Relaxed structures from a DFT study of N on O's site in a stack of amorphous Ta2O5 between TiN(001) electrodes with 5.2 more O per nm²

They can include metastable forms and reference structures, such as a clean host or a free molecule. Learned potentials proposed many of the starting structures, and made any amorphous part.

A periodic cell (N65O112Ta40Ti65), relaxed in HSE06:
282
Lattice="10.79 0 0 0 10.79 0 -1.1909 1.031 29.9205" pbc="T T T"
Ti 4.654 4.651 -0.002
Ti 7.972 9.666 0.041
Ti 9.652 1.391 0.08
Ti 7.117 2.92 0.131
Ti 0.634 3.833 0.14
Ti 6.356 7.184 0.103
Ti 10.442 7.931 0.064
Ti 1.327 10.443 0.145
N 7.569 0.903 0.33
N 0.974 1.758 0.327
N 5.073 2.548 0.299
N 9.229 3.369 0.343
N 2.614 4.238 0.254
N 6.774 5.041 0.322
N 0.103 5.914 0.291
N 4.231 6.759 0.292
N 8.406 7.538 0.274
N 1.801 8.425 0.315
N 5.948 9.248 0.305
N 10.085 10.046 0.329
N 3.433 0.122 0.423
Ti 5.527 0.504 0.443
N 5.52 0.508 2.346
N 9.672 1.333 2.328
N 7.169 2.984 2.319
N 0.538 3.832 2.306
N 4.678 4.657 2.298
Ti 6.76 5.105 2.341
N 8.834 5.479 2.323
N 2.19 6.315 2.318
Ti 4.272 6.687 2.332
N 6.339 7.133 2.285
N 10.492 7.966 2.309
N 3.857 8.808 2.336
N 8.008 9.625 2.327
N 1.354 10.46 2.302
Ti 3.345 0.124 2.422
Ti 7.675 0.901 2.427
Ti 0.943 1.735 2.377
N 3.026 2.178 2.381
Ti 5.067 2.669 2.408
Ti 9.241 3.412 2.369
Ti 2.623 4.216 2.353
Ti 0.106 5.915 2.35
Ti 8.396 7.546 2.356
Ti 1.826 8.404 2.365
Ti 5.903 9.128 2.405
Ti 10.123 10.045 2.369
Ti 5.551 0.489 4.445
N 2.62 4.243 4.431
Ti 4.666 4.651 4.449
N 0.115 5.893 4.43
N 4.272 6.729 4.447
Ti 6.376 7.16 4.422
N 1.776 8.378 4.438
Ti 1.367 10.426 4.436
N 7.598 0.919 4.488
Ti 9.63 1.359 4.456
N 0.954 1.751 4.459
Ti 3.063 2.159 4.518
N 5.103 2.578 4.471
Ti 7.152 2.963 4.46
N 9.251 3.409 4.463
Ti 0.551 3.886 4.451
N 6.762 5.059 4.471
Ti 8.882 5.457 4.45
Ti 2.147 6.316 4.463
N 8.421 7.549 4.456
Ti 10.475 7.905 4.46
Ti 3.879 8.801 4.471
N 5.943 9.208 4.465
Ti 7.989 9.662 4.453
N 10.07 10.043 4.461
N 3.447 10.864 4.473
Ti 0.897 1.683 6.528
Ti 5.175 2.622 6.549
Ti 2.638 4.218 6.517
Ti 0.077 5.893 6.503
Ti 4.348 6.659 6.529
Ti 1.801 8.426 6.499
Ti 5.926 9.178 6.547
Ti 10.108 10.07 6.541
Ti 3.41 10.892 6.533
N 5.534 0.497 6.569
Ti 7.647 0.891 6.556
N 9.661 1.332 6.619
N 3.038 2.159 6.62
N 7.195 2.995 6.627
Ti 9.219 3.409 6.569
N 0.537 3.822 6.562
N 4.706 4.636 6.605
Ti 6.773 5.102 6.602
N 8.834 5.486 6.579
N 2.204 6.298 6.581
N 6.349 7.132 6.592
Ti 8.363 7.537 6.569
N 10.491 7.969 6.577
N 3.86 8.783 6.571
N 8.011 9.624 6.597
N 1.368 10.449 6.585
N 2.622 4.213 8.539
N 1.771 8.36 8.54
N 0.999 1.72 8.562
Ti 3.034 2.135 8.594
N 5.132 2.551 8.623
N 9.276 3.432 8.581
N 0.116 5.898 8.582
N 4.279 6.696 8.605
N 8.408 7.545 8.605
N 5.927 9.198 8.552
N 10.085 10.066 8.62
N 3.441 10.881 8.582
N 7.623 0.912 8.671
Ti 0.554 3.86 8.732
N 6.768 5.083 8.686
Ti 2.197 6.294 8.733
Ti -0.247 7.961 8.693
Ti 3.839 8.738 8.691
Ti 5.534 0.482 8.908
Ti 9.708 1.327 8.934
Ti 7.238 3 8.888
Ti 8.012 9.637 8.917
Ti 1.363 10.446 8.895
Ti 4.639 4.577 8.969
Ti 6.301 7.154 9.003
Ti 8.874 5.548 9.07
O 0.614 3.729 10.498
O -0.269 8.006 10.538
O 3.668 8.854 10.484
O 2.245 6.124 10.63
O 1.645 10.446 10.633
O 5.257 11.034 10.634
O 10.056 1.476 10.709
O 7.563 3.143 10.672
O 4.337 4.223 10.678
O 6.195 7.45 10.727
O 7.757 9.529 10.692
O 9.038 5.832 10.816
O 3.217 1.715 11.151
Ta 3.474 10.483 11.375
Ta 0.254 2.55 11.958
Ta 9.894 7.216 12.047
Ta 6.719 8.78 12.146
Ta 3.98 3.106 12.288
O 5.789 2.75 12.411
Ta 2.221 5.655 12.379
Ta 7.585 3.42 12.543
O 1.949 3.654 12.587
O 4.804 9.525 12.624
O 9.599 3.403 12.679
O 8.181 7.722 12.745
O 0.375 6 12.786
O 0.85 1.071 13.015
O -0.079 8.701 13.019
O 2.865 7.218 13.115
O 2.598 9.98 13.144
O 4.017 4.908 13.186
O 7.015 5.062 13.191
O 7.127 10.294 13.236
O 5.595 7.526 13.509
Ta 0.686 10.145 13.906
O 3.915 1.964 13.952
O 7.747 2.19 13.966
Ta 3.851 8.561 14.065
O 9.593 10.795 14.072
Ta 5.755 5.807 14.523
Ta 7.93 11.233 14.686
O 1.75 8.529 14.988
O 5.583 4.02 15.362
O 4.353 6.822 15.488
O 4.308 9.682 15.514
Ta 4.615 2.391 15.595
O 7.138 6.473 15.613
O 6.056 0.947 15.704
O 7.585 9.533 15.693
O 0.617 10.622 15.76
O 3.058 3.435 15.981
O 9.817 7.852 15.968
O 1.142 5.83 16.382
O 8.89 1.084 16.494
Ta 0.978 7.635 16.507
Ta 8.044 7.995 16.554
O 0.592 2.752 16.672
Ta 0.105 1.063 17.094
Ta 5.27 10.351 17.1
O 4.179 1.31 17.212
O 5.815 8.446 17.231
Ta 1.999 4.147 17.356
O 2.687 7.935 17.385
Ta 4.323 7.007 17.576
O 7.735 3.257 17.714
O 5.817 5.623 17.85
O 3.251 5.449 17.885
O 8.645 6.358 18.048
O 1.573 11.31 18.146
O 8.471 8.826 18.208
O 6.742 11.044 18.204
O 0.258 8.071 18.3
Ta 8.114 1.49 18.395
Ta 7.42 4.993 18.359
O 2.767 2.954 18.599
O 4.037 10.12 18.616
O 0.466 4.374 18.707
O 9.87 0.967 18.751
Ta 2.989 1.171 19.241
O 4.593 7.607 19.316
Ta 9.581 7.865 19.44
O 8.017 2.144 20.187
O 7.409 4.841 20.187
O 4.647 1.177 20.349
Ta 3.546 8.89 20.305
O -0.414 6.358 20.436
Ta 0.484 4.739 20.472
O 7.829 7.451 20.547
O 2.385 10.402 20.613
O 1.893 1.911 20.719
O 9.651 9.138 20.825
O 2.276 4.916 20.897
O 2.616 7.528 21.086
O 7.017 10.434 21.342
O -0.764 3.651 21.352
O 5.162 5.972 21.464
Ta 6.951 6.174 21.715
O 4.647 9.365 21.688
Ta 8.256 3.047 21.9
Ta 5.46 0.794 22.014
Ta 8.091 9.12 21.983
Ta 3.305 5.932 22.219
Ta 1.909 0.892 22.346
O 6.476 2.292 22.289
O 7.737 4.751 22.68
O 3.856 1.514 22.876
O 7.146 7.66 22.901
O 0.228 11.205 22.964
O 3.832 4.401 23.178
O 1.561 5.903 23.206
O 8.934 2.047 23.28
O 1.695 2.488 23.389
O 3.933 7.343 23.383
O 8.813 9.939 23.445
O 2.641 10.085 23.418
O 5.57 10.457 23.66
Ta 4.181 9.19 23.81
Ta 3.242 2.966 24.379
Ta 9.679 11.439 24.444
Ta 1.262 5.877 25.017
O 0.423 7.628 25.089
O 5.076 3.135 25.299
O 2.324 4.243 25.364
O -0.35 5.063 25.527
O 0.27 1.325 25.562
O 4.345 8.758 25.646
O 2.963 1.499 25.718
O 8.351 1.246 25.798
O 7.779 4.333 25.942
O 9.556 10.011 25.914
O 5.427 5.995 26.026
O 2.568 6.762 26.087
Ta 5.997 4.238 26.408
O 1.302 9.841 26.376
O 9.185 7.241 26.486
Ta -0.09 8.582 26.617
Ta 9.072 5.471 26.835
Ta 4.228 7.215 26.792
Ta 1.653 11.675 26.881
Ta 8.781 11.226 27.459
O 1.882 2.52 28.1
O 7.612 6.044 28.148
O 0.778 7.653 28.115
O 8.543 2.211 28.247
O 5.808 3.768 28.169
O -0.668 4.864 28.238
O 3.662 5.881 28.198
O 4.997 8.173 28.222
O 9.365 9.286 28.202
O 2.7 10.571 28.236
O 7.081 10.738 28.165
O -0.079 11.497 28.162
Ti 1.866 3.062 29.766
Ti 7.606 6.405 29.865
Ti 1.002 7.449 29.88
Ti 2.691 9.963 29.875
